Relaxed structures from a DFT study of the aqueous cleavage of the Zr-N bond of Zr(OH)3-NHZr(OH)3 (a cluster model of the oxidised surface of a nitride of Zr) by HF2⁻; 3 further explicit waters

They can include metastable forms and fragments. Learned potentials proposed many of the starting structures.

The reactants' complex (2 F, 14 H, 1 N, 9 O and 2 Zr atoms, charge -1, singlet), relaxed in B3LYP-D4 in a continuum of water:
28
pbc="F F F"
O -2.957 1.706 -0.495
Zr -2.046 0.385 0.75
O -3.537 -0.726 1.435
O -1.249 1.798 1.899
N -1.074 -0.445 -1.087
Zr 0.77 0.697 -1.73
O -0.576 2.16 -2.047
O 1.817 0.877 -3.419
O 1.842 1.403 -0.246
F 1.107 -2.588 0.588
F 1.332 0.952 2.305
O 2.967 -1.221 2.051
O 1.565 -1.416 -1.536
O -0.384 -0.824 1.661
H -3.658 1.47 -1.119
H -3.948 -0.73 2.311
H -0.301 1.725 2.149
H -0.884 -1.445 -0.972
H -1.449 2.194 -1.606
H 1.597 0.517 -4.29
H 1.662 1.276 0.724
H 2.459 -0.392 2.198
H 2.349 -1.778 1.526
H 0.122 -1.576 1.223
H 2.506 -1.511 -1.75
H 1.401 -1.942 -0.664
H -1.757 -0.375 -1.849
H 0.325 -0.19 1.988

The products' complex (2 F, 14 H, 1 N, 9 O and 2 Zr atoms, charge -1, singlet), relaxed in B3LYP-D4 in a continuum of water:
28
pbc="F F F"
O -0.071 4.294 -0.136
Zr 0.102 2.316 -0.035
O 1.878 1.888 -0.842
O 0.703 1.705 1.829
N -2.033 1.943 0.971
Zr -0.779 -1.989 0.898
O -1.616 -1.258 -0.744
O 0.262 -3.482 -0.099
O 0.928 -1.029 1.393
F -1.823 -0.714 2.136
F -1.673 -3.452 1.961
O 1.527 -2.689 -2.318
O 2.721 -0.764 -0.667
O -0.92 1.275 -1.488
H -0.384 4.818 -0.888
H 2.245 0.974 -0.886
H 0.144 1.822 2.611
H -2.803 2.023 0.302
H -1.409 -0.332 -1.036
H 0.521 -4.346 0.25
H 0.867 -0.078 1.656
H -2.237 2.594 1.734
H 0.843 -2.329 -2.902
H -0.423 1.126 -2.307
H 2.362 -1.375 -1.349
H 2.113 -0.901 0.104
H -2.075 0.995 1.375
H 1.031 -3.035 -1.523

An intermediate (2 F, 14 H, 1 N, 9 O and 2 Zr atoms, charge -1, singlet), relaxed in B3LYP-D4 in a continuum of water:
28
pbc="F F F"
O 2.128 -1.674 -0.889
Zr 0.523 -0.644 -1.769
O 1.217 -0.118 -3.561
O -0.532 -2.327 -1.724
N 1.034 0.783 -0.118
Zr 0.221 0.417 2.012
O -1.674 -0.327 0.912
O -0.65 2.194 1.936
O 1.974 0.828 2.876
F -1.285 -2.859 0.782
F -0.651 -0.462 3.597
O -1.639 2.982 -0.54
O 0.878 -1.712 1.491
O -1.245 0.542 -1.603
H 2.971 -1.216 -0.757
H 1.193 -0.649 -4.37
H -0.873 -2.638 -0.848
H 2.053 0.825 -0.027
H -1.663 -1.329 0.837
H -1.071 2.572 1.129
H 2.578 1.581 2.856
H -2.589 3.165 -0.571
H -1.699 0.015 -0.024
H -1.53 2.094 -0.982
H 0.075 -2.282 1.26
H 1.468 -1.777 0.685
H 0.74 1.729 -0.374
H -1.952 0.287 -2.215

An intermediate (2 F, 14 H, 1 N, 9 O and 2 Zr atoms, charge -1, singlet), relaxed in B3LYP-D4 in a continuum of water:
28
pbc="F F F"
O 0.956 -1.471 0.863
Zr 1.372 0.798 0.816
O 1.842 2.733 0.47
O 2.611 0.045 -0.697
N -0.376 0.925 -0.679
Zr -2.199 -0.46 -0.802
O -1.562 -1.831 0.646
O -2.614 0.716 1.127
O -1.249 -1.384 -2.277
F -4.007 -1.392 -0.873
F -3.16 1.087 -1.704
O 1.497 -1.468 -2.598
O -0.304 0.944 2.12
O 2.567 0.596 2.443
H 1.386 -1.972 0.153
H 1.649 3.249 -0.324
H 3.2 0.678 -1.131
H -0.756 1.867 -0.535
H -1.955 -1.833 1.53
H -2.993 1.601 1.011
H -0.277 -1.449 -2.429
H -1.71 0.842 1.625
H 1.933 -0.92 -1.882
H 2.433 0.336 3.363
H -0.181 0.839 3.074
H -0.042 -1.687 0.804
H 0.057 0.962 -1.607
H 1.88 -2.353 -2.508
